Relaxed crystal structures

Rb2CuRhBr6 (P-3m1), relaxed in r2SCAN+rVV10:
{"group": "P-3m1", "cell": {"a": 7.25, "c": 6.184}, "sites": [["Rb", "2d", "1/3", "2/3", 0.2622], ["Cu", "1a", 0, 0, 0], ["Rh", "1b", 0, 0, 0.5], ["Br", "6i", 0.1634, 0.8366, 0.7347]]}

RbCu2Br3 (Cmcm), relaxed in r2SCAN+rVV10:
{"group": "Cmcm", "cell": {"a": 10.059, "b": 12.462, "c": 5.192}, "sites": [["Rb", "4c", 0, 0.6971, 0.25], ["Cu", "8e", 0.171, 0, 0], ["Br", "4c", 0, 0.1111, 0.25], ["Br", "8g", 0.291, 0.8691, 0.25]]}

CuBr (Fm-3m), relaxed in r2SCAN+rVV10:
{"group": "Fm-3m", "cell": {"a": 5.315}, "sites": [["Cu", "4a", 0, 0, 0], ["Br", "4b", 0.5, 0.5, 0.5]]}

Rb2CuRhBr6 (Fm-3m), relaxed in r2SCAN+rVV10:
{"group": "Fm-3m", "cell": {"a": 10.249}, "sites": [["Rb", "8c", 0.25, 0.25, 0.25], ["Cu", "4b", 0.5, 0.5, 0.5], ["Rh", "4a", 0, 0, 0], ["Br", "24e", 0.2463, 0, 0]]}

Rb2CuRhBr6 (I4/m), relaxed in r2SCAN+rVV10:
{"group": "I4/m", "cell": {"a": 6.99, "c": 11.099}, "sites": [["Rb", "4d", 0, 0.5, 0.25], ["Cu", "2b", 0, 0, 0.5], ["Rh", "2a", 0, 0, 0], ["Br", "4e", 0, 0, 0.2277], ["Br", "8h", 0.2022, 0.3013, 0]]}

Rb2CuRhBr6 (R-3), relaxed in r2SCAN+rVV10:
{"group": "R-3", "cell": {"a": 7.263, "c": 17.647}, "sites": [["Rb", "6c", 0, 0, 0.2502], ["Cu", "3b", 0, 0, 0.5], ["Rh", "3a", 0, 0, 0], ["Br", "18f", 0.1875, 0.3278, 0.0823]]}

CuBr (Fm-3m), relaxed in PBEsol:
{"group": "Fm-3m", "cell": {"a": 5.264}, "sites": [["Cu", "4a", 0, 0, 0], ["Br", "4b", 0.5, 0.5, 0.5]]}

CuBr (Fm-3m), relaxed in HSE06:
{"group": "Fm-3m", "cell": {"a": 5.41}, "sites": [["Cu", "4a", 0, 0, 0], ["Br", "4b", 0.5, 0.5, 0.5]]}

CuRhBr4 (P2/m), relaxed in r2SCAN+rVV10:
{"group": "P2/m", "cell": {"a": 6.525, "b": 3.693, "c": 5.802, "beta": 91.17}, "sites": [["Rh", "1a", 0, 0, 0], ["Cu", "1e", 0.5, 0.5, 0], ["Br", "2n", 0.1518, 0.5, 0.2413], ["Br", "2m", 0.3157, 0, 0.7602]]}

RbCu2RhBr6 (P-31m), relaxed in r2SCAN+rVV10:
{"group": "P-31m", "cell": {"a": 6.536, "c": 8.191}, "sites": [["Rh", "1a", 0, 0, 0], ["Rb", "1b", 0, 0, 0.5], ["Cu", "2c", "1/3", "2/3", 0], ["Br", "6k", 0.318, 0, 0.1716]]}

CuBr (F-43m), relaxed in r2SCAN+rVV10:
{"group": "F-43m", "cell": {"a": 5.617}, "sites": [["Cu", "4a", 0, 0, 0], ["Br", "4c", 0.25, 0.25, 0.25]]}

Rb2CuRhBr6 (I4), relaxed in r2SCAN+rVV10:
{"group": "I4", "cell": {"a": 6.979, "c": 11.154}, "sites": [["Rb", "4b", 0, 0.5, 0.25], ["Cu", "2a", 0, 0, 0.5367], ["Rh", "2a", 0, 0, 0.0026], ["Br", "2a", 0, 0, 0.226], ["Br", "2a", 0, 0, 0.7723], ["Br", "8c", 0.2036, 0.3006, -0.0006]]}
